Relaxed crystal structures

KNO2 (Cm), relaxed in HSE06:
{"group": "Cm", "cell": {"a": 7.439, "b": 5.809, "c": 4.144, "beta": 121.8}, "sites": [["K", "2a", 0, 0, 0], ["N", "2a", 0.468, 0, 0.4588], ["O", "4b", 0.0728, 0.319, 0.5708]]}

K2HgO2 (I4/mmm), relaxed in HSE06:
{"group": "I4/mmm", "cell": {"a": 3.942, "c": 14.017}, "sites": [["Hg", "2a", 0, 0, 0], ["O", "4e", 0, 0, 0.1397], ["K", "4e", 0, 0, 0.3293]]}

K2TeO3 (P31m), relaxed in HSE06:
{"group": "P31m", "cell": {"a": 6.088, "c": 3.68}, "sites": [["K", "2b", "1/3", "2/3", 0], ["Te", "1a", 0, 0, 0.6476], ["O", "3c", 0.2794, 0, 0.4389]]}

K2PoO3 (P31m), relaxed in HSE06:
{"group": "P31m", "cell": {"a": 6.238, "c": 3.533}, "sites": [["K", "2b", "1/3", "2/3", 0], ["Po", "1a", 0, 0, 0.7015], ["O", "3c", 0.2817, 0, 0.4414]]}

K2PoO3 (Cm), relaxed in HSE06:
{"group": "Cm", "cell": {"a": 6.626, "b": 11.318, "c": 3.783, "beta": 123.55}, "sites": [["K", "4b", 0, 0.1668, 0], ["Po", "2a", 0.4719, 0, 0.8973], ["O", "2a", 0.1169, 0, 0.6084], ["O", "4b", 0.4937, 0.135, 0.575]]}

KCuO (Cmcm), relaxed in HSE06:
{"group": "Cmcm", "cell": {"a": 5.153, "b": 10.185, "c": 5.033}, "sites": [["Cu", "4a", 0, 0, 0], ["O", "4c", 0, 0.8707, 0.25], ["K", "4c", 0, 0.2978, 0.25]]}

KAuO (Imma), relaxed in HSE06:
{"group": "Imma", "cell": {"a": 5.374, "b": 6.433, "c": 10.676}, "sites": [["Au", "4a", 0, 0, 0], ["O", "4e", 0, 0.25, 0.1116], ["K", "4e", 0, 0.25, 0.3558]]}

K2TeO3 (Cm), relaxed in HSE06:
{"group": "Cm", "cell": {"a": 6.816, "b": 11.295, "c": 4.208, "beta": 129.74}, "sites": [["K", "4b", 0, 0.1562, 0], ["Te", "2a", 0.4803, 0, 0.9485], ["O", "2a", 0.1279, 0, 0.6445], ["O", "4b", 0.5071, 0.1303, 0.7059]]}
